Relaxed structures from a DFT study of a free-standing (110) film of 10 cation layers cut from rock salt (Fm-3m) MgO; 2×2 cell, with 1 H2O taken up on each face per 50 Å² cell

They can include metastable forms, forms that only their symmetry keeps from distorting, and reference structures, such as a clean host or a free molecule. Many lattices were held, and may come from another functional. Learned potentials proposed many of the starting structures, and made any amorphous part.

A film (4 H, 40 Mg and 42 O atoms), relaxed in r2SCAN+rVV10:
86
Lattice="5.9211 0 0 0 8.3737 0 0 0 31.6" pbc="T T F"
H 2.741 6.628 6.99
O 2.757 6.047 7.752
H 1.973 4.332 8.326
O 1.518 3.945 9.094
Mg 4.278 6.241 9.075
O 4.415 0.05 9.207
O 4.424 4.08 9.209
Mg 1.514 6.541 9.166
O 1.457 0.083 9.253
Mg 1.478 1.971 9.349
Mg 4.432 2.065 9.305
Mg 5.886 4.193 10.541
O 5.91 6.247 10.48
Mg 2.99 4.165 10.608
O 2.925 6.253 10.614
Mg 2.972 8.368 10.598
Mg 5.871 8.351 10.566
O 2.955 2.082 10.676
O 5.919 2.104 10.655
Mg 1.467 2.074 12.148
Mg 4.437 2.083 12.147
O 1.465 4.178 12.064
O 4.434 4.185 12.12
Mg 1.47 6.267 12.091
Mg 4.423 6.266 12.087
O 1.464 8.35 12.123
O 4.434 8.35 12.122
O 2.95 2.082 13.595
O 5.912 2.081 13.597
Mg 2.95 4.18 13.576
Mg 5.911 4.179 13.567
O 2.948 6.262 13.579
O 5.911 6.262 13.558
Mg 2.947 8.351 13.583
Mg 5.913 8.351 13.58
Mg 1.47 2.076 15.075
Mg 4.43 2.077 15.076
O 1.469 4.172 15.052
O 4.431 4.172 15.062
Mg 1.47 6.267 15.059
Mg 4.429 6.265 15.059
O 1.468 8.357 15.07
O 4.431 8.356 15.071
O 2.95 2.075 16.545
Mg 2.951 4.171 16.532
Mg 5.91 4.172 16.531
O 2.95 6.264 16.54
O 5.91 6.264 16.533
Mg 2.949 8.356 16.549
Mg 5.911 8.355 16.548
O 5.91 2.075 16.555
Mg 1.47 2.066 18.031
Mg 4.431 2.068 18.04
O 1.47 4.164 18.01
O 4.432 4.165 18.012
Mg 1.468 6.27 18.024
Mg 4.432 6.269 18.028
O 1.468 8.357 18.029
O 4.431 8.358 18.049
O 2.955 2.06 19.488
O 5.907 2.066 19.543
Mg 2.958 4.162 19.46
Mg 5.908 4.171 19.459
O 2.954 6.269 19.487
O 5.905 6.268 19.484
Mg 2.943 8.353 19.52
Mg 5.911 8.352 19.517
O 1.476 4.159 20.932
Mg 1.511 2.078 21
O 4.44 4.137 20.953
Mg 1.493 6.248 21.01
Mg 4.391 6.264 21.042
O 1.446 8.364 20.994
Mg 4.407 2.049 21.067
O 4.431 8.368 21.128
Mg 2.953 4.175 22.303
Mg -0.001 4.269 22.259
O 2.945 2.16 22.399
O 2.936 6.191 22.401
O 5.899 6.158 22.353
Mg 0.035 8.075 22.441
Mg 2.799 0.002 22.532
O 0.039 2.295 22.514
H 0.494 1.908 23.283
O 1.279 0.191 23.856
H 1.264 7.972 24.61
